Relaxed structures from a DFT study of Zr on Si's site in Si3N4 (P63/m)

They can include metastable forms and reference structures, such as a clean host or a free molecule. Learned potentials proposed many of the starting structures, and made any amorphous part.

A periodic cell (N96Si71Zr), relaxed in HSE06:
168
Lattice="0 -13.1593 0 11.3963 -6.5797 0 -3.7988 6.5797 11.6104" pbc="T T T"
Si 6.209 -7.704 0.615
N 8.617 -15.315 0.732
Si 5.385 -14.676 0.726
Si 10.031 -14.32 0.74
N 5.206 -12.955 0.724
N 1.366 -11.198 0.722
Si -0.218 -10.503 0.726
Si 7.388 -10.478 0.741
N -0.002 -8.791 0.721
N 7.592 -8.754 0.723
N 4.817 -8.75 0.71
Si 1.584 -8.108 0.715
Si 9.196 -8.089 0.723
N 1.414 -6.382 0.719
N 9.006 -6.367 0.72
N 5.168 -4.5 0.668
Si 3.566 -3.873 0.706
N 1.04 -2.189 0.71
N 3.788 -2.167 0.727
Si 2.414 -1.138 0.717
N 8.977 -11.18 0.752
N 6.213 -6.619 1.903
N 3.793 -10.985 2.148
Si 6.011 -4.95 2.103
N 10.374 -17.593 2.184
Si 7.822 -15.788 2.188
N 6.224 -15.12 2.181
N 2.379 -13.369 2.174
N 10.037 -13.381 2.181
Si 5.177 -12.011 2.175
Si 9.835 -11.668 2.18
Si 2.204 -11.648 2.169
N 6.59 -11.01 2.185
Si 3.984 -9.271 2.158
N 2.407 -8.563 2.162
N 10.089 -8.512 2.155
Si 1.398 -5.441 2.175
Si 8.948 -5.422 2.169
N 0.02 -4.397 2.174
N 2.797 -4.414 2.169
N 7.614 -4.332 2.183
Si 0.246 -2.688 2.162
N 8.622 -15.286 3.636
Si 5.388 -14.673 3.632
Si 10.045 -14.308 3.642
N 5.198 -12.954 3.63
N 9.001 -11.318 3.638
N 1.376 -11.191 3.619
Si 7.445 -10.59 3.633
Si -0.21 -10.498 3.625
N 7.8 -8.943 3.627
N 0.006 -8.788 3.633
N 4.712 -8.811 3.63
Si 1.598 -8.116 3.63
Si 9.277 -8.134 3.625
Zr 6.324 -7.606 3.628
N 1.432 -6.388 3.63
N 8.88 -6.411 3.627
N 5.193 -4.635 3.63
Si 3.599 -3.922 3.629
N 1.044 -2.201 3.622
N 3.808 -2.205 3.626
Si 2.428 -1.164 3.616
Si 5.177 -12.011 5.086
Si 2.204 -11.647 5.069
N 3.793 -10.986 5.105
N 6.591 -11.01 5.082
Si 3.984 -9.271 5.102
N 2.408 -8.563 5.098
N -1.359 -6.802 5.105
Si 1.398 -5.441 5.084
Si 8.948 -5.422 5.085
Si -1.561 -5.089 5.096
N 0.02 -4.398 5.082
N 2.797 -4.415 5.088
N 7.614 -4.331 5.083
Si 0.245 -2.689 5.081
Si 7.823 -2.627 5.084
N 6.224 -1.96 5.083
N -1.309 -1.934 5.095
N 2.378 -0.209 5.057
N -1.023 2.147 5.066
Si 6.012 -4.95 5.158
N 6.213 -6.619 5.354
N 8.617 -15.311 6.541
N 5.207 -12.955 6.536
N 1.365 -11.194 6.514
N 8.977 -11.184 6.526
Si -0.219 -10.501 6.522
Si 7.388 -10.48 6.527
N -0.001 -8.789 6.546
N 4.817 -8.75 6.55
N 7.591 -8.755 6.532
Si 1.585 -8.107 6.545
Si 9.195 -8.09 6.527
N 1.414 -6.382 6.541
N 9.005 -6.368 6.534
N 1.039 -2.193 6.532
N 3.788 -2.168 6.524
Si 5.385 -1.517 6.537
Si 2.412 -1.141 6.509
Si -1.364 -7.738 6.551
Si 6.21 -7.704 6.641
N 5.169 -4.499 6.593
Si 3.567 -3.874 6.551
N 2.377 -0.191 7.945
Si 5.177 -12.002 7.981
N 3.797 -10.963 7.988
N 6.579 -10.979 7.979
Si 4.01 -9.25 8
N 2.425 -8.55 7.995
N -1.403 -6.778 7.99
Si 1.376 -5.427 7.988
Si -1.594 -5.056 7.983
Si 5.996 -5.037 8.02
N -0.004 -4.389 7.977
N 2.77 -4.398 7.996
N 7.594 -4.38 7.988
Si 0.209 -2.679 7.973
Si 7.806 -2.665 7.984
N -1.374 -1.968 7.977
N 6.226 -1.958 7.986
Si -2.427 1.156 7.985
Si 2.204 1.531 7.964
N -1.028 2.176 7.975
N 6.165 -6.763 8.077
Si 7.38 -10.481 9.434
N -0.005 -8.763 9.439
N 7.591 -8.767 9.441
Si 1.589 -8.095 9.442
Si -1.382 -7.725 9.438
N 1.409 -6.371 9.44
N -2.432 -4.602 9.43
Si 3.579 -3.896 9.447
N 1.016 -2.179 9.416
N 3.791 -2.182 9.422
Si -2.212 -1.519 9.428
Si 5.386 -1.513 9.433
Si 2.407 -1.148 9.377
N -2.392 0.205 9.432
N 5.204 0.21 9.431
N 1.365 1.993 9.404
Si -0.221 2.683 9.422
N -2.781 4.411 9.432
N 4.817 -8.758 9.455
Si 6.21 -7.729 9.489
N 5.164 -4.589 9.469
N 2.363 -0.184 10.791
Si 5.171 -12.003 10.88
N 3.793 -10.963 10.89
N 6.573 -10.986 10.882
Si 4.005 -9.25 10.899
N 2.427 -8.538 10.89
N -1.417 -6.773 10.881
N 6.193 -6.775 10.923
Si 1.379 -5.422 10.889
Si -1.594 -5.051 10.879
Si 6.004 -5.052 10.908
N -0.002 -4.384 10.875
N 2.778 -4.396 10.9
N 7.595 -4.386 10.887
Si 0.21 -2.671 10.871
Si 7.81 -2.673 10.879
N -1.376 -1.974 10.875
N 6.226 -1.963 10.883
Si -2.423 1.152 10.882
Si 2.196 1.542 10.852
N -1.03 2.182 10.872

A periodic cell (N96Si71Zr, charge -1, net moment 1 μB), relaxed in HSE06:
168
Lattice="0 -13.1593 0 11.3963 -6.5797 0 -3.7988 6.5797 11.6104" pbc="T T T"
N 4.957 -8.68 0.368
N 8.61 -15.311 0.749
Si 5.39 -14.721 0.725
Si 10.026 -14.312 0.733
N 5.283 -13.003 0.704
N 1.358 -11.219 0.724
N 8.945 -11.205 0.738
Si -0.209 -10.486 0.721
Si 7.373 -10.455 0.723
N -0.006 -8.777 0.702
N 7.656 -8.761 0.722
Si 1.594 -8.1 0.727
Si 9.227 -8.089 0.723
Si 6.278 -7.714 0.695
N 1.388 -6.373 0.705
N 9.027 -6.367 0.726
N 5.178 -4.608 0.716
Si 3.585 -3.931 0.722
N 1.026 -2.233 0.698
N 3.793 -2.215 0.727
Si 2.402 -1.193 0.715
N 10.378 -17.552 2.176
Si 7.814 -15.829 2.192
N 6.214 -15.166 2.186
N 2.272 -13.459 2.17
N 9.998 -13.368 2.186
Si 5.189 -12.118 2.182
Si 2.163 -11.734 2.175
Si 9.797 -11.649 2.18
N 3.762 -11.27 2.182
N 6.482 -10.905 2.178
Zr 4.322 -9.308 2.176
N 2.371 -8.483 2.175
N 10.067 -8.532 2.168
N 6.192 -6.765 2.175
Si 1.372 -5.453 2.175
Si 8.985 -5.418 2.174
Si 6.012 -5.049 2.177
N -0.008 -4.405 2.171
N 2.783 -4.436 2.176
N 7.608 -4.38 2.181
Si 0.226 -2.699 2.162
N 8.611 -15.312 3.637
Si 5.392 -14.722 3.648
Si 10.026 -14.313 3.638
N 1.357 -11.219 3.626
N 8.943 -11.207 3.621
Si -0.208 -10.486 3.631
Si 7.371 -10.455 3.632
N 7.654 -8.761 3.621
Si 1.594 -8.099 3.624
Si 9.224 -8.089 3.614
N 1.387 -6.373 3.646
N 9.026 -6.367 3.621
N 5.179 -4.607 3.638
Si 3.585 -3.931 3.631
N 1.027 -2.232 3.623
N 3.795 -2.215 3.632
Si 2.403 -1.193 3.625
N 5.285 -13.004 3.66
N -0.006 -8.777 3.655
Si 6.276 -7.715 3.654
N 4.957 -8.683 3.984
Si 5.189 -12.012 5.083
Si 2.215 -11.643 5.068
N 3.807 -10.965 5.106
N 6.589 -10.993 5.085
N 2.408 -8.56 5.109
N -1.413 -6.784 5.088
N 6.294 -6.73 5.117
Si 1.365 -5.433 5.088
Si 8.977 -5.423 5.075
Si -1.611 -5.065 5.078
Si 6.031 -5.039 5.092
N -0.02 -4.398 5.082
N 2.776 -4.421 5.086
N 7.617 -4.364 5.077
Si 0.206 -2.692 5.06
Si 7.819 -2.661 5.088
N -1.36 -1.964 5.07
N 6.221 -2.002 5.101
N 2.399 -0.213 5.057
N -1.02 2.177 5.081
Si 4.008 -9.236 5.216
N 8.615 -15.317 6.538
N 5.211 -12.959 6.538
N 1.374 -11.193 6.522
N 8.963 -11.189 6.533
Si -0.21 -10.489 6.529
Si 7.38 -10.481 6.533
N 7.589 -8.77 6.521
Si 1.58 -8.102 6.547
Si 9.177 -8.097 6.509
Si -1.377 -7.728 6.539
Si 6.217 -7.714 6.539
N 1.396 -6.378 6.543
N 9.017 -6.373 6.523
N 5.174 -4.602 6.539
Si 3.586 -3.912 6.532
N 1.024 -2.176 6.484
N 3.796 -2.197 6.53
Si 5.386 -1.525 6.54
Si 2.422 -1.151 6.513
N -0.009 -8.774 6.551
N 4.809 -8.723 6.65
Si 0.201 -2.665 7.914
Si 5.177 -12.004 7.986
N 3.8 -10.96 8.007
N 6.579 -10.987 7.984
N 2.409 -8.556 8.005
N -1.408 -6.779 7.989
N 6.204 -6.771 8.001
Si 1.374 -5.426 7.988
Si -1.593 -5.055 7.983
Si 6.01 -5.054 7.989
N -0.003 -4.382 7.966
N 2.78 -4.413 7.983
N 7.601 -4.381 7.974
Si 7.808 -2.669 7.979
N -1.39 -1.977 7.952
N 6.223 -1.971 7.988
N 2.406 -0.196 7.955
Si -2.42 1.152 7.972
Si 2.211 1.522 7.975
N -1.017 2.17 7.979
Si 4 -9.242 8.053
N 1.013 -2.145 9.314
Si 7.385 -10.487 9.434
N -0.009 -8.776 9.444
N 7.588 -8.774 9.417
Si 1.579 -8.104 9.447
Si -1.381 -7.732 9.436
Si 6.22 -7.724 9.444
N 1.405 -6.378 9.438
N -2.427 -4.614 9.436
N 5.169 -4.605 9.437
Si 3.585 -3.904 9.432
N 3.797 -2.192 9.428
Si -2.219 -1.523 9.412
Si 5.387 -1.517 9.436
Si 2.423 -1.136 9.419
N -2.398 0.202 9.417
N 5.22 0.206 9.433
N 1.373 1.973 9.425
Si -0.213 2.668 9.431
N -2.776 4.401 9.426
N 4.814 -8.731 9.48
Si 0.209 -2.655 10.748
N 2.499 -0.152 10.841
Si 5.178 -12.003 10.884
N 6.578 -10.983 10.881
N 3.817 -10.944 10.899
Si 4.016 -9.24 10.915
N 2.417 -8.583 10.885
N -1.407 -6.792 10.892
N 6.188 -6.781 10.896
Si 1.389 -5.43 10.891
Si -1.585 -5.062 10.891
Si 5.99 -5.064 10.892
N 0.007 -4.383 10.865
N 2.791 -4.414 10.881
N 7.581 -4.397 10.867
Si 7.808 -2.692 10.865
N -1.391 -1.98 10.851
N 6.242 -1.961 10.876
Si -2.432 1.146 10.872
Si 2.231 1.539 10.872
N -1.023 2.159 10.877

A periodic cell (N96Si71Zr), relaxed in DD-r2SCAN (24.8% exact exchange):
168
Lattice="0 -13.1054 0 11.3496 -6.5527 0 -3.7832 6.5527 11.5686" pbc="T T T"
Si 6.181 -7.676 0.613
N 8.579 -15.256 0.73
Si 5.361 -14.614 0.724
Si 9.987 -14.265 0.738
N 5.184 -12.901 0.722
N 1.362 -11.155 0.719
Si -0.215 -10.462 0.724
Si 7.359 -10.437 0.739
N -0.003 -8.757 0.719
N 4.794 -8.717 0.707
N 7.56 -8.72 0.721
Si 1.575 -8.074 0.712
Si 9.157 -8.055 0.721
N 1.407 -6.356 0.717
N 8.967 -6.341 0.718
N 5.148 -4.483 0.665
Si 3.554 -3.86 0.704
N 1.033 -2.183 0.707
N 3.772 -2.16 0.724
Si 2.402 -1.138 0.715
N 8.942 -11.137 0.75
N 6.187 -6.594 1.892
N 3.776 -10.943 2.141
N 10.045 -8.478 2.147
Si 5.987 -4.934 2.094
N 10.333 -17.522 2.176
Si 7.787 -15.724 2.181
N 6.195 -15.057 2.174
N 2.368 -13.319 2.167
N 9.996 -13.33 2.174
Si 5.156 -11.961 2.168
Si 2.195 -11.605 2.162
Si 9.795 -11.624 2.173
N 6.564 -10.965 2.177
Si 3.964 -9.235 2.15
N 2.394 -8.529 2.154
Si 1.393 -5.418 2.167
Si 8.912 -5.399 2.161
N 0.019 -4.381 2.167
N 2.787 -4.397 2.162
N 7.582 -4.315 2.175
Si 0.242 -2.678 2.155
N 8.584 -15.226 3.624
Si 5.365 -14.612 3.619
Si 10.002 -14.253 3.629
N 5.175 -12.9 3.618
N 8.965 -11.275 3.625
N 1.371 -11.149 3.607
Si -0.208 -10.458 3.612
Si 7.416 -10.549 3.62
N 7.77 -8.91 3.614
N 0.005 -8.754 3.62
N 4.688 -8.781 3.617
Si 1.59 -8.082 3.617
Si 9.238 -8.101 3.613
Zr 6.296 -7.577 3.616
N 1.425 -6.361 3.617
N 8.841 -6.384 3.614
N 5.174 -4.62 3.618
Si 3.587 -3.909 3.616
N 1.037 -2.196 3.609
N 3.793 -2.198 3.613
Si 2.416 -1.164 3.604
N 2.368 -0.213 5.039
N -1.017 2.138 5.048
Si 5.157 -11.962 5.068
Si 2.195 -11.605 5.051
N 6.565 -10.965 5.064
N 3.776 -10.943 5.088
Si 3.964 -9.235 5.084
N 2.395 -8.529 5.08
N -1.354 -6.778 5.087
Si 1.393 -5.419 5.066
Si 8.912 -5.399 5.067
Si -1.555 -5.073 5.078
Si 5.988 -4.933 5.141
N 0.019 -4.382 5.064
N 2.788 -4.398 5.07
N 7.582 -4.314 5.065
Si 0.241 -2.679 5.063
Si 7.787 -2.617 5.066
N 6.196 -1.952 5.065
N -1.305 -1.926 5.077
N 6.187 -6.593 5.34
N 8.579 -15.251 6.518
N 5.184 -12.901 6.513
N 1.361 -11.151 6.491
N 8.941 -11.142 6.502
Si -0.216 -10.46 6.499
Si 7.36 -10.439 6.504
N -0.002 -8.755 6.523
N 4.795 -8.718 6.527
N 7.56 -8.721 6.508
Si 1.576 -8.073 6.522
Si 9.156 -8.055 6.504
Si -1.361 -7.71 6.527
N 1.407 -6.355 6.517
N 8.967 -6.341 6.511
Si 3.555 -3.86 6.529
N 1.032 -2.187 6.509
N 3.772 -2.161 6.5
Si 5.361 -1.509 6.514
Si 2.4 -1.14 6.486
Si 6.181 -7.676 6.619
N 5.149 -4.483 6.571
N -0.005 -4.373 7.949
Si 0.205 -2.669 7.944
N -1.371 -1.96 7.948
N 2.367 -0.194 7.916
Si 2.195 1.52 7.935
N -1.023 2.167 7.947
Si 5.157 -11.952 7.953
N 3.78 -10.92 7.96
N 6.553 -10.934 7.95
Si 3.989 -9.214 7.972
N 2.412 -8.515 7.967
N -1.398 -6.754 7.961
N 6.138 -6.74 8.049
Si 1.371 -5.405 7.96
Si -1.588 -5.04 7.955
Si 5.972 -5.021 7.992
N 2.76 -4.38 7.968
N 7.562 -4.364 7.96
Si 7.771 -2.655 7.956
N 6.197 -1.95 7.958
Si -2.416 1.152 7.956
Si 2.395 -1.147 9.343
Si 7.352 -10.441 9.4
N -0.005 -8.729 9.406
N 4.794 -8.725 9.422
N 7.559 -8.733 9.407
Si 1.581 -8.061 9.408
Si -1.379 -7.697 9.404
N 1.402 -6.345 9.406
N -2.42 -4.587 9.397
N 5.145 -4.573 9.436
Si 3.566 -3.882 9.414
N 1.009 -2.173 9.382
N 3.775 -2.175 9.388
Si -2.204 -1.512 9.394
Si 5.362 -1.506 9.399
N -2.383 0.204 9.398
N 5.181 0.21 9.398
N 1.361 1.982 9.37
Si -0.218 2.67 9.388
N -2.772 4.389 9.398
Si 6.182 -7.701 9.455
Si 5.15 -11.953 10.841
N 6.547 -10.942 10.844
N -1.412 -6.749 10.842
Si -1.587 -5.035 10.84
N -0.003 -4.368 10.836
N 7.563 -4.37 10.849
Si 0.206 -2.662 10.832
Si 7.774 -2.663 10.84
N -1.374 -1.966 10.836
N 6.198 -1.955 10.844
N 2.352 -0.188 10.751
Si -2.412 1.148 10.843
Si 2.187 1.531 10.813
N -1.024 2.172 10.833
N 3.777 -10.92 10.851
Si 3.985 -9.213 10.861
N 2.414 -8.504 10.851
N 6.167 -6.752 10.884
Si 1.374 -5.399 10.851
Si 5.979 -5.036 10.869
N 2.767 -4.379 10.861

A periodic cell (N96Si71Zr, charge -1, net moment 1 μB), relaxed in DD-r2SCAN (24.8% exact exchange):
168
Lattice="0 -13.1054 0 11.3496 -6.5527 0 -3.7832 6.5527 11.5686" pbc="T T T"
N 4.933 -8.638 0.36
N 8.572 -15.247 0.746
Si 5.367 -14.657 0.723
Si 9.983 -14.254 0.73
N 5.261 -12.946 0.701
N 1.355 -11.171 0.721
N 8.911 -11.158 0.735
Si -0.205 -10.441 0.719
Si 7.347 -10.412 0.72
N -0.007 -8.739 0.699
N 7.624 -8.724 0.719
Si 1.585 -8.062 0.723
Si 9.188 -8.051 0.72
Si 6.251 -7.683 0.692
N 1.381 -6.342 0.702
N 8.99 -6.337 0.723
N 5.16 -4.589 0.714
Si 3.573 -3.914 0.719
N 1.02 -2.222 0.696
N 3.777 -2.204 0.724
Si 2.39 -1.188 0.713
N 10.338 -17.477 2.168
Si 7.779 -15.762 2.184
N 6.186 -15.101 2.179
N 2.265 -13.403 2.162
N 9.957 -13.314 2.178
Si 5.171 -12.066 2.174
Si 2.157 -11.685 2.167
Si 9.758 -11.602 2.172
N 3.749 -11.223 2.174
N 6.46 -10.86 2.17
Zr 4.305 -9.262 2.168
N 10.024 -8.495 2.16
N 2.355 -8.442 2.167
N 6.169 -6.736 2.167
Si 1.368 -5.427 2.167
Si 8.951 -5.392 2.166
Si 5.989 -5.028 2.169
N -0.008 -4.385 2.163
N 2.773 -4.415 2.168
N 7.577 -4.36 2.173
Si 0.223 -2.686 2.154
N 8.573 -15.249 3.624
Si 5.369 -14.658 3.634
Si 9.982 -14.255 3.624
N 5.263 -12.947 3.647
N 1.355 -11.172 3.612
N 8.909 -11.16 3.607
Si -0.204 -10.441 3.617
Si 7.345 -10.412 3.619
N -0.006 -8.739 3.642
N 7.622 -8.724 3.608
Si 1.586 -8.061 3.611
Si 9.185 -8.051 3.601
Si 6.249 -7.683 3.641
N 1.38 -6.342 3.633
N 8.99 -6.337 3.608
N 5.161 -4.587 3.624
Si 3.573 -3.914 3.618
N 1.02 -2.222 3.609
N 3.779 -2.204 3.619
Si 2.392 -1.188 3.611
N 4.933 -8.64 3.977
Si 2.207 -11.596 5.049
Si 0.203 -2.678 5.041
N 2.389 -0.212 5.039
Si 5.17 -11.959 5.065
N 3.791 -10.918 5.087
N 6.564 -10.945 5.066
N 2.395 -8.522 5.092
N -1.408 -6.757 5.069
N 6.27 -6.703 5.099
Si 1.361 -5.406 5.069
Si 8.943 -5.397 5.057
Si -1.603 -5.045 5.06
Si 6.008 -5.019 5.074
N -0.019 -4.377 5.064
N 2.767 -4.4 5.068
N 7.586 -4.344 5.059
Si 7.784 -2.647 5.07
N -1.357 -1.953 5.051
N 6.193 -1.99 5.083
N -1.013 2.171 5.063
Si 3.988 -9.195 5.199
N 8.577 -15.254 6.514
N 5.19 -12.901 6.514
N 1.371 -11.146 6.498
N 8.928 -11.143 6.509
Si -0.206 -10.444 6.505
Si 7.352 -10.437 6.509
N -0.01 -8.736 6.528
N 7.557 -8.732 6.497
Si 1.572 -8.064 6.524
Si 9.138 -8.059 6.485
Si -1.374 -7.696 6.516
Si 6.19 -7.682 6.516
N 1.39 -6.347 6.519
N 8.98 -6.342 6.499
N 5.155 -4.582 6.515
Si 3.574 -3.895 6.509
N 1.017 -2.166 6.46
N 3.78 -2.186 6.506
Si 5.363 -1.514 6.516
Si 2.41 -1.147 6.49
N 4.787 -8.687 6.627
N -0.004 -4.362 7.937
N 7.57 -4.361 7.945
Si 0.197 -2.651 7.884
N -1.387 -1.966 7.923
N 2.396 -0.196 7.926
Si -2.408 1.152 7.943
Si 2.203 1.515 7.946
Si 5.158 -11.951 7.957
N 3.784 -10.913 7.978
N 6.554 -10.938 7.955
Si 3.98 -9.202 8.024
N 2.396 -8.518 7.977
N -1.402 -6.751 7.96
N 6.178 -6.743 7.973
Si 1.37 -5.4 7.959
Si -1.586 -5.035 7.954
Si 5.986 -5.034 7.96
N 2.77 -4.392 7.954
Si 7.773 -2.656 7.951
N 6.195 -1.96 7.959
N -1.011 2.164 7.95
N 1.006 -2.135 9.279
Si 7.357 -10.443 9.4
N -0.009 -8.738 9.41
N 4.792 -8.695 9.446
N 7.556 -8.736 9.383
Si 1.572 -8.066 9.413
Si -1.377 -7.7 9.402
Si 6.192 -7.692 9.409
N 1.399 -6.348 9.404
N -2.414 -4.594 9.402
N 5.15 -4.585 9.403
Si 3.572 -3.886 9.398
N 3.781 -2.181 9.394
Si -2.212 -1.512 9.377
Si 5.363 -1.506 9.402
Si 2.411 -1.132 9.384
N -2.388 0.206 9.383
N 5.199 0.21 9.399
N 1.37 1.966 9.391
Si -0.209 2.658 9.397
N -2.767 4.384 9.392
Si 0.204 -2.641 10.708
Si 5.159 -11.95 10.844
N 6.553 -10.935 10.842
N 2.404 -8.545 10.846
N 0.007 -4.363 10.826
N 2.782 -4.392 10.842
N 7.55 -4.377 10.827
Si 7.773 -2.678 10.826
N -1.389 -1.969 10.811
N 6.214 -1.95 10.836
N 2.49 -0.151 10.801
Si -2.42 1.145 10.833
Si 2.224 1.532 10.833
N -1.017 2.154 10.838
N 3.802 -10.897 10.859
Si 3.997 -9.199 10.876
N -1.401 -6.765 10.852
N 6.163 -6.754 10.857
Si 1.385 -5.404 10.851
Si -1.578 -5.042 10.851
Si 5.967 -5.044 10.852

A periodic cell (N96Si71Zr), relaxed in r2SCAN:
168
Lattice="0 -13.173 0 11.4081 -6.5865 0 -3.8027 6.5865 11.6245" pbc="T T T"
Si 6.213 -7.716 0.617
N 8.623 -15.334 0.734
Si 5.389 -14.689 0.728
Si 10.039 -14.339 0.742
N 5.211 -12.968 0.726
N 1.368 -11.213 0.723
Si -0.216 -10.516 0.727
Si 7.397 -10.492 0.742
N -0.003 -8.802 0.723
N 4.819 -8.761 0.711
N 7.599 -8.765 0.725
Si 1.583 -8.115 0.716
Si 9.204 -8.096 0.725
N 1.415 -6.389 0.72
N 9.014 -6.373 0.721
N 5.174 -4.507 0.669
Si 3.573 -3.88 0.707
N 1.038 -2.193 0.711
N 3.792 -2.171 0.728
Si 2.414 -1.144 0.719
N 8.987 -11.195 0.754
N 6.219 -6.627 1.901
Si 6.018 -4.96 2.105
N 10.387 -17.612 2.187
Si 7.827 -15.805 2.191
N 6.228 -15.134 2.185
N 2.38 -13.387 2.177
N 10.046 -13.398 2.184
Si 5.183 -12.023 2.178
Si 2.206 -11.665 2.172
Si 9.845 -11.684 2.183
N 3.796 -10.999 2.151
N 6.598 -11.022 2.188
Si 3.984 -9.283 2.16
N 2.407 -8.573 2.164
N 10.097 -8.521 2.158
Si 1.4 -5.446 2.178
Si 8.959 -5.427 2.172
N 0.019 -4.404 2.177
N 2.801 -4.42 2.172
N 7.621 -4.338 2.186
Si 0.243 -2.692 2.165
N 8.628 -15.304 3.641
Si 5.392 -14.687 3.636
Si 10.053 -14.326 3.647
N 5.202 -12.967 3.635
N 9.011 -11.333 3.643
N 1.378 -11.206 3.624
Si 7.454 -10.603 3.638
Si -0.209 -10.511 3.63
N 7.81 -8.955 3.631
N 0.005 -8.799 3.638
N 4.71 -8.827 3.634
Si 1.598 -8.124 3.635
Si 9.285 -8.141 3.63
Zr 6.325 -7.616 3.633
N 1.433 -6.394 3.634
N 8.89 -6.416 3.632
N 5.199 -4.645 3.635
Si 3.605 -3.929 3.633
N 1.042 -2.207 3.626
N 3.812 -2.209 3.631
Si 2.428 -1.17 3.621
Si 5.183 -12.023 5.092
Si 2.206 -11.665 5.076
N 3.796 -10.999 5.112
N 6.598 -11.022 5.088
Si 3.984 -9.283 5.109
N 2.408 -8.572 5.105
N -1.362 -6.812 5.111
Si 1.4 -5.446 5.091
Si 8.959 -5.427 5.092
Si -1.563 -5.099 5.102
N 0.019 -4.405 5.089
N 2.802 -4.421 5.095
N 7.621 -4.337 5.089
Si 0.242 -2.693 5.087
Si 7.828 -2.63 5.091
N 6.228 -1.961 5.089
N -1.312 -1.936 5.102
N 2.379 -0.214 5.063
N -1.022 2.149 5.072
Si 6.019 -4.959 5.165
N 6.218 -6.627 5.366
N 8.623 -15.329 6.55
N 5.212 -12.968 6.545
N 1.367 -11.209 6.522
N 8.987 -11.2 6.534
Si -0.217 -10.514 6.531
Si 7.398 -10.493 6.535
N 7.599 -8.766 6.54
Si 9.203 -8.097 6.535
N 1.415 -6.388 6.549
N 9.014 -6.374 6.542
N 1.037 -2.197 6.54
N 3.791 -2.172 6.532
Si 5.389 -1.517 6.546
Si 2.412 -1.146 6.517
N -0.002 -8.8 6.555
N 4.819 -8.762 6.558
Si 1.585 -8.114 6.554
Si -1.368 -7.75 6.559
Si 6.213 -7.716 6.65
N 5.175 -4.507 6.602
Si 3.573 -3.881 6.56
Si 5.183 -12.014 7.991
N 3.8 -10.977 7.999
N 6.587 -10.992 7.989
Si 4.01 -9.261 8.011
N 2.425 -8.559 8.005
N -1.405 -6.789 8
Si 1.378 -5.433 7.998
Si -1.596 -5.066 7.993
Si 6.003 -5.047 8.03
N -0.005 -4.396 7.987
N 2.774 -4.404 8.007
N 7.601 -4.386 7.999
Si 0.206 -2.682 7.983
Si 7.811 -2.669 7.994
N -1.377 -1.97 7.987
N 6.23 -1.96 7.996
N 2.378 -0.195 7.955
Si -2.428 1.158 7.995
Si 2.206 1.528 7.974
N -1.028 2.177 7.985
N 6.17 -6.775 8.087
Si 7.39 -10.495 9.445
Si -1.386 -7.737 9.449
N -2.433 -4.611 9.442
N 1.014 -2.183 9.427
N 3.795 -2.186 9.434
Si -2.216 -1.519 9.439
Si 5.39 -1.513 9.445
Si 2.407 -1.153 9.388
N -2.395 0.205 9.444
N 5.208 0.21 9.443
N 1.368 1.992 9.415
Si -0.219 2.684 9.433
N -2.786 4.413 9.444
N -0.005 -8.774 9.451
N 4.819 -8.77 9.468
N 7.598 -8.778 9.453
Si 1.589 -8.103 9.454
Si 6.214 -7.741 9.501
N 1.41 -6.378 9.452
N 5.171 -4.597 9.481
Si 3.584 -3.903 9.459
N 2.364 -0.189 10.804
Si 5.177 -12.015 10.894
N 3.796 -10.976 10.904
N 6.581 -10.999 10.896
Si 4.006 -9.26 10.913
N 2.427 -8.547 10.904
N -1.42 -6.784 10.895
N 6.199 -6.786 10.936
Si 1.381 -5.427 10.903
Si -1.595 -5.062 10.893
Si 6.01 -5.062 10.922
N -0.003 -4.391 10.888
N 2.782 -4.402 10.914
N 7.602 -4.392 10.901
Si 0.207 -2.675 10.884
Si 7.815 -2.677 10.893
N -1.38 -1.976 10.888
N 6.23 -1.965 10.896
Si -2.424 1.154 10.896
Si 2.198 1.538 10.865
N -1.029 2.183 10.886
